Relaxed structures from a DFT study of N at the Σ13 (431)[-111] symmetric tilt grain boundary in bcc Mo

They can include metastable forms and reference structures, such as a clean host or a free molecule. Learned potentials proposed many of the starting structures, and made any amorphous part.

A slab (Mo160N), relaxed in r2SCAN with the first 24 atoms held:
161
Lattice="10.9146 0 0 -4.5478 9.2756 0 0 0 36.94" pbc="T T F"
Mo -0.585 2.224 16.757
Mo 2.144 2.224 16.757
Mo 4.873 2.224 16.757
Mo 7.601 2.224 16.757
Mo -4.319 8.871 17.565
Mo -1.59 8.871 17.565
Mo 1.139 8.871 17.565
Mo 3.868 8.871 17.565
Mo -0.819 6.332 17.856
Mo 1.911 6.332 17.856
Mo 4.639 6.332 17.856
Mo 7.368 6.332 17.856
Mo 1.452 1.682 19.084
Mo 4.18 1.682 19.084
Mo 6.909 1.682 19.084
Mo 9.638 1.682 19.084
Mo -2.052 4.222 19.363
Mo 0.677 4.222 19.363
Mo 3.405 4.222 19.363
Mo 6.134 4.222 19.363
Mo -2.862 6.845 20.187
Mo -0.134 6.845 20.187
Mo 2.595 6.845 20.187
Mo 5.324 6.845 20.187
N 1.608 5.649 5.705
Mo 1.97 7.428 6.412
Mo -3.415 7.473 6.483
Mo -0.799 7.544 6.491
Mo 4.751 7.476 6.51
Mo 0.192 5.065 6.942
Mo 3.025 4.937 6.966
Mo 5.661 5.02 7.009
Mo 8.366 5.049 7
Mo 1.137 2.521 7.644
Mo 3.876 2.5 7.612
Mo 6.599 2.534 7.613
Mo 9.333 2.552 7.619
Mo 2.039 0.045 8.129
Mo 4.78 0.048 8.117
Mo 10.211 0.05 8.108
Mo 7.492 0.088 8.124
Mo 3.878 6.826 8.746
Mo -1.583 6.812 8.77
Mo 1.147 6.813 8.762
Mo 6.614 6.816 8.77
Mo 2.043 4.306 9.347
Mo -0.699 4.312 9.394
Mo 4.781 4.315 9.38
Mo 7.506 4.318 9.371
Mo 0.261 1.817 9.993
Mo 3 1.812 10.005
Mo 5.714 1.82 10.004
Mo 8.443 1.804 9.989
Mo -3.399 8.609 10.608
Mo -0.665 8.604 10.612
Mo 2.059 8.612 10.606
Mo 4.792 8.61 10.605
Mo 2.96 6.096 11.246
Mo -2.498 6.1 11.26
Mo 0.234 6.094 11.251
Mo 5.689 6.098 11.251
Mo -1.591 3.593 11.843
Mo 1.136 3.586 11.849
Mo 3.856 3.59 11.849
Mo 6.592 3.586 11.852
Mo 2.061 1.082 12.5
Mo 4.792 1.083 12.502
Mo 7.52 1.085 12.495
Mo 10.244 1.084 12.499
Mo -1.614 7.885 13.091
Mo 1.114 7.884 13.088
Mo 3.841 7.883 13.086
Mo 6.569 7.885 13.093
Mo -0.676 5.376 13.698
Mo 2.051 5.381 13.696
Mo 4.78 5.379 13.698
Mo 7.509 5.378 13.699
Mo 0.237 2.875 14.311
Mo 2.966 2.874 14.312
Mo 5.693 2.873 14.311
Mo 8.421 2.87 14.319
Mo 1.163 0.367 15.007
Mo 3.891 0.368 15.008
Mo 6.621 0.368 15.008
Mo 9.349 0.369 15.007
Mo -2.53 7.18 15.522
Mo 0.198 7.182 15.521
Mo 2.927 7.182 15.52
Mo 5.654 7.182 15.521
Mo -1.609 4.632 16.147
Mo 1.118 4.631 16.148
Mo 3.846 4.633 16.146
Mo 6.575 4.632 16.149
Mo -3.889 9.256 20.792
Mo -1.16 9.255 20.792
Mo 1.569 9.256 20.791
Mo 4.297 9.255 20.793
Mo -0.262 2.533 21.416
Mo 2.468 2.532 21.416
Mo 5.196 2.532 21.416
Mo 7.924 2.532 21.415
Mo -1.115 4.992 21.931
Mo 1.614 4.992 21.931
Mo 4.343 4.992 21.931
Mo 7.071 4.992 21.931
Mo -2.043 7.497 22.629
Mo 0.686 7.497 22.63
Mo 3.415 7.497 22.63
Mo 6.144 7.497 22.63
Mo 1.593 0.728 23.238
Mo 4.322 0.728 23.238
Mo 7.05 0.728 23.238
Mo 9.779 0.728 23.238
Mo 0.655 3.234 23.849
Mo 3.384 3.234 23.849
Mo 6.112 3.234 23.849
Mo 8.841 3.234 23.849
Mo -0.216 5.706 24.441
Mo 2.513 5.706 24.441
Mo 5.241 5.707 24.441
Mo 7.97 5.706 24.441
Mo -3.877 8.211 25.09
Mo -1.148 8.211 25.091
Mo 1.58 8.211 25.09
Mo 4.309 8.211 25.09
Mo -0.224 1.445 25.683
Mo 2.505 1.445 25.683
Mo 5.233 1.445 25.683
Mo 7.962 1.445 25.683
Mo -1.126 3.957 26.337
Mo 1.602 3.957 26.337
Mo 4.331 3.957 26.337
Mo 7.06 3.957 26.337
Mo -2.016 6.436 26.941
Mo 0.713 6.436 26.941
Mo 3.441 6.436 26.941
Mo 6.17 6.436 26.941
Mo -2.959 8.935 27.567
Mo -0.231 8.935 27.567
Mo 2.498 8.935 27.567
Mo 5.227 8.935 27.567
Mo 0.701 2.162 28.17
Mo 3.43 2.162 28.17
Mo 6.159 2.162 28.17
Mo 8.887 2.162 28.17
Mo -0.246 4.676 28.83
Mo 2.483 4.676 28.83
Mo 5.212 4.676 28.83
Mo 7.94 4.676 28.83
Mo -1.138 7.15 29.321
Mo 1.591 7.15 29.321
Mo 4.319 7.15 29.321
Mo 7.048 7.15 29.321
Mo 2.448 0.377 29.922
Mo 5.177 0.377 29.922
Mo 7.905 0.377 29.922
Mo 10.634 0.377 29.922
Mo -1.153 2.796 30.445
Mo 1.576 2.796 30.445
Mo 4.304 2.796 30.445
Mo 7.033 2.797 30.445

A slab (Mo160N), relaxed in r2SCAN with the first 24 atoms held:
161
Lattice="10.9146 0 0 -4.5478 9.2756 0 0 0 36.94" pbc="T T F"
Mo -0.585 2.224 16.757
Mo 2.144 2.224 16.757
Mo 4.873 2.224 16.757
Mo 7.601 2.224 16.757
Mo -4.319 8.871 17.565
Mo -1.59 8.871 17.565
Mo 1.139 8.871 17.565
Mo 3.868 8.871 17.565
Mo -0.819 6.332 17.856
Mo 1.911 6.332 17.856
Mo 4.639 6.332 17.856
Mo 7.368 6.332 17.856
Mo 1.452 1.682 19.084
Mo 4.18 1.682 19.084
Mo 6.909 1.682 19.084
Mo 9.638 1.682 19.084
Mo -2.052 4.222 19.363
Mo 0.677 4.222 19.363
Mo 3.405 4.222 19.363
Mo 6.134 4.222 19.363
Mo -2.862 6.845 20.187
Mo -0.134 6.845 20.187
Mo 2.595 6.845 20.187
Mo 5.324 6.845 20.187
Mo -3.421 7.448 6.495
Mo -0.693 7.448 6.495
Mo 2.036 7.448 6.495
Mo 4.764 7.448 6.495
Mo 0.18 5.029 7.017
Mo 2.909 5.029 7.018
Mo 5.637 5.029 7.018
Mo 8.366 5.029 7.018
Mo 1.142 2.527 7.618
Mo 3.87 2.527 7.618
Mo 6.599 2.527 7.618
Mo 9.328 2.527 7.618
Mo 2.034 0.052 8.11
Mo 4.762 0.052 8.11
Mo 7.491 0.052 8.11
Mo 10.22 0.052 8.11
Mo -1.567 6.813 8.769
Mo 1.162 6.813 8.769
Mo 3.89 6.813 8.769
Mo 6.619 6.813 8.769
Mo -0.68 4.311 9.372
Mo 2.049 4.311 9.372
Mo 4.778 4.311 9.372
Mo 7.506 4.311 9.372
Mo 0.264 1.812 9.998
Mo 2.992 1.812 9.998
Mo 5.721 1.812 9.998
Mo 8.45 1.812 9.998
Mo -3.395 8.609 10.602
Mo -0.666 8.609 10.602
Mo 2.063 8.609 10.602
Mo 4.791 8.609 10.602
Mo -2.492 6.097 11.256
Mo 0.236 6.097 11.256
Mo 2.965 6.097 11.256
Mo 5.694 6.097 11.256
Mo -1.597 3.587 11.849
Mo 1.131 3.587 11.849
Mo 3.86 3.587 11.849
Mo 6.589 3.587 11.849
Mo 2.063 1.083 12.498
Mo 4.792 1.083 12.498
Mo 7.52 1.083 12.498
Mo 10.249 1.083 12.498
Mo -1.614 7.886 13.09
Mo 1.115 7.886 13.09
Mo 3.844 7.886 13.09
Mo 6.572 7.886 13.09
Mo -0.674 5.379 13.7
Mo 2.054 5.379 13.7
Mo 4.783 5.379 13.701
Mo 7.512 5.379 13.7
Mo 0.237 2.874 14.312
Mo 2.965 2.873 14.312
Mo 5.694 2.874 14.311
Mo 8.423 2.874 14.312
Mo 1.164 0.369 15.008
Mo 3.892 0.369 15.007
Mo 6.621 0.369 15.008
Mo 9.35 0.369 15.008
Mo -2.529 7.183 15.521
Mo 0.199 7.182 15.521
Mo 2.928 7.182 15.521
Mo 5.657 7.182 15.521
Mo -1.61 4.632 16.149
Mo 1.12 4.632 16.149
Mo 3.849 4.632 16.149
Mo 6.577 4.631 16.149
Mo -3.89 9.258 20.794
Mo -1.162 9.256 20.794
Mo 1.567 9.257 20.793
Mo 4.296 9.257 20.793
Mo -0.26 2.536 21.416
Mo 2.467 2.535 21.416
Mo 5.196 2.534 21.415
Mo 7.925 2.535 21.413
Mo -1.115 4.994 21.934
Mo 1.613 4.996 21.933
Mo 4.342 4.994 21.933
Mo 7.071 4.997 21.929
Mo -2.043 7.504 22.631
Mo 0.684 7.5 22.634
Mo 3.413 7.501 22.628
Mo 6.144 7.502 22.626
Mo 1.592 0.734 23.242
Mo 4.319 0.735 23.24
Mo 7.049 0.732 23.24
Mo 9.776 0.735 23.239
Mo 0.656 3.239 23.848
Mo 3.383 3.239 23.846
Mo 6.12 3.236 23.844
Mo 8.841 3.243 23.846
Mo -0.221 5.715 24.445
Mo 2.509 5.714 24.443
Mo 5.241 5.714 24.438
Mo 7.969 5.714 24.44
Mo -3.878 8.222 25.09
Mo -1.149 8.215 25.097
Mo 1.576 8.217 25.089
Mo 4.314 8.22 25.083
Mo 2.502 1.449 25.691
Mo 7.96 1.446 25.685
Mo -0.228 1.46 25.686
Mo 5.229 1.45 25.683
Mo -1.135 3.963 26.334
Mo 1.595 3.963 26.334
Mo 4.344 3.953 26.312
Mo 7.06 3.964 26.337
Mo -2.03 6.448 26.943
Mo 6.171 6.444 26.93
Mo 3.439 6.468 26.937
Mo 0.713 6.442 26.964
Mo -0.216 8.928 27.587
Mo 2.491 8.949 27.559
Mo -2.972 8.957 27.573
Mo 5.234 8.951 27.569
Mo 3.425 2.137 28.184
Mo 0.693 2.205 28.185
Mo 6.154 2.158 28.169
Mo 8.872 2.162 28.174
Mo 2.63 4.663 28.73
Mo 5.238 4.668 28.824
Mo 7.936 4.689 28.836
Mo -0.296 4.709 28.886
Mo -1.236 7.241 29.318
Mo 4.34 7.181 29.296
Mo 7.027 7.163 29.335
Mo 1.542 7.005 29.46
Mo 5.18 0.336 29.932
Mo 7.858 0.323 29.916
Mo 10.655 0.405 29.929
Mo 2.431 0.386 29.953
N 1.262 5.134 30.227
Mo 4.305 2.784 30.442
Mo 7.007 2.773 30.45
Mo 1.527 3.064 30.426
Mo -1.264 2.737 30.465

A slab (Mo160N), relaxed in r2SCAN with the first 24 atoms held:
161
Lattice="10.9146 0 0 -4.5478 9.2756 0 0 0 36.94" pbc="T T F"
Mo -0.585 2.224 16.757
Mo 2.144 2.224 16.757
Mo 4.873 2.224 16.757
Mo 7.601 2.224 16.757
Mo -4.319 8.871 17.565
Mo -1.59 8.871 17.565
Mo 1.139 8.871 17.565
Mo 3.868 8.871 17.565
Mo -0.819 6.332 17.856
Mo 1.911 6.332 17.856
Mo 4.639 6.332 17.856
Mo 7.368 6.332 17.856
Mo 1.452 1.682 19.084
Mo 4.18 1.682 19.084
Mo 6.909 1.682 19.084
Mo 9.638 1.682 19.084
Mo -2.052 4.222 19.363
Mo 0.677 4.222 19.363
Mo 3.405 4.222 19.363
Mo 6.134 4.222 19.363
Mo -2.862 6.845 20.187
Mo -0.134 6.845 20.187
Mo 2.595 6.845 20.187
Mo 5.324 6.845 20.187
N 1.616 3.817 6.129
Mo 4.753 7.439 6.509
Mo -3.431 7.451 6.502
Mo -0.719 7.488 6.474
Mo 2.056 7.471 6.509
Mo 2.889 5.005 6.933
Mo 0.096 5.074 6.929
Mo 5.639 5.026 7.01
Mo 8.361 5.037 7.008
Mo 1.133 2.541 7.541
Mo 3.946 2.46 7.621
Mo 6.574 2.529 7.605
Mo 9.327 2.54 7.646
Mo 4.764 0.045 8.119
Mo 2.033 0.059 8.118
Mo 7.492 0.054 8.111
Mo 10.236 0.067 8.126
Mo -1.562 6.819 8.771
Mo 1.171 6.808 8.752
Mo 3.907 6.833 8.792
Mo 6.621 6.815 8.773
Mo -0.675 4.31 9.357
Mo 2.054 4.315 9.375
Mo 4.77 4.319 9.359
Mo 7.501 4.319 9.378
Mo 0.254 1.802 10.031
Mo 2.979 1.813 9.985
Mo 5.718 1.816 10.005
Mo 8.445 1.821 9.996
Mo -3.397 8.611 10.609
Mo -0.67 8.607 10.609
Mo 2.058 8.616 10.606
Mo 4.782 8.603 10.598
Mo -2.495 6.098 11.255
Mo 0.237 6.096 11.252
Mo 2.965 6.101 11.258
Mo 5.695 6.098 11.264
Mo 3.854 3.589 11.846
Mo 6.583 3.591 11.848
Mo -1.604 3.593 11.851
Mo 1.13 3.589 11.85
Mo 2.067 1.083 12.505
Mo 4.786 1.085 12.498
Mo 7.521 1.082 12.5
Mo 10.25 1.095 12.495
Mo -1.614 7.887 13.09
Mo 1.115 7.885 13.09
Mo 3.843 7.888 13.091
Mo 6.569 7.89 13.089
Mo -0.675 5.381 13.697
Mo 2.053 5.379 13.7
Mo 4.779 5.38 13.701
Mo 7.51 5.381 13.703
Mo 0.234 2.873 14.31
Mo 2.963 2.875 14.31
Mo 5.692 2.874 14.31
Mo 8.42 2.877 14.312
Mo 1.163 0.37 15.007
Mo 3.894 0.368 15.01
Mo 6.619 0.37 15.007
Mo 9.347 0.368 15.014
Mo -2.53 7.182 15.521
Mo 0.199 7.182 15.521
Mo 2.926 7.182 15.522
Mo 5.656 7.183 15.522
Mo -1.61 4.631 16.149
Mo 1.118 4.632 16.149
Mo 3.848 4.632 16.148
Mo 6.575 4.633 16.15
Mo -3.888 9.256 20.793
Mo -1.16 9.257 20.792
Mo 1.569 9.256 20.794
Mo 4.297 9.257 20.793
Mo -0.26 2.535 21.415
Mo 2.468 2.535 21.416
Mo 5.197 2.535 21.416
Mo 7.926 2.535 21.416
Mo -1.113 4.995 21.932
Mo 1.615 4.995 21.931
Mo 4.344 4.995 21.931
Mo 7.073 4.995 21.931
Mo -2.041 7.501 22.63
Mo 0.688 7.501 22.63
Mo 3.416 7.501 22.63
Mo 6.145 7.501 22.63
Mo 1.595 0.732 23.238
Mo 4.324 0.732 23.238
Mo 7.052 0.732 23.238
Mo 9.781 0.732 23.238
Mo 0.657 3.239 23.849
Mo 3.386 3.239 23.849
Mo 6.114 3.239 23.849
Mo 8.843 3.239 23.849
Mo -0.214 5.712 24.442
Mo 2.515 5.712 24.441
Mo 5.244 5.712 24.441
Mo 7.973 5.712 24.441
Mo -3.874 8.218 25.091
Mo -1.146 8.218 25.091
Mo 1.583 8.218 25.091
Mo 4.312 8.217 25.091
Mo -0.221 1.452 25.683
Mo 2.508 1.452 25.683
Mo 5.237 1.452 25.683
Mo 7.965 1.452 25.683
Mo -1.123 3.965 26.337
Mo 1.606 3.965 26.337
Mo 4.334 3.965 26.337
Mo 7.063 3.965 26.337
Mo -2.012 6.444 26.942
Mo 0.717 6.444 26.942
Mo 3.445 6.444 26.942
Mo 6.174 6.444 26.942
Mo -2.955 8.944 27.568
Mo -0.227 8.944 27.568
Mo 2.502 8.944 27.568
Mo 5.231 8.944 27.568
Mo 0.705 2.171 28.17
Mo 3.434 2.171 28.17
Mo 6.163 2.171 28.17
Mo 8.891 2.171 28.17
Mo -0.241 4.685 28.83
Mo 2.487 4.686 28.83
Mo 5.216 4.685 28.83
Mo 7.945 4.685 28.83
Mo -1.133 7.16 29.322
Mo 1.595 7.16 29.322
Mo 4.324 7.16 29.322
Mo 7.053 7.16 29.322
Mo 2.453 0.387 29.923
Mo 5.182 0.387 29.923
Mo 7.91 0.387 29.923
Mo 10.639 0.387 29.923
Mo -1.148 2.807 30.445
Mo 1.581 2.807 30.445
Mo 4.309 2.807 30.445
Mo 7.038 2.807 30.445
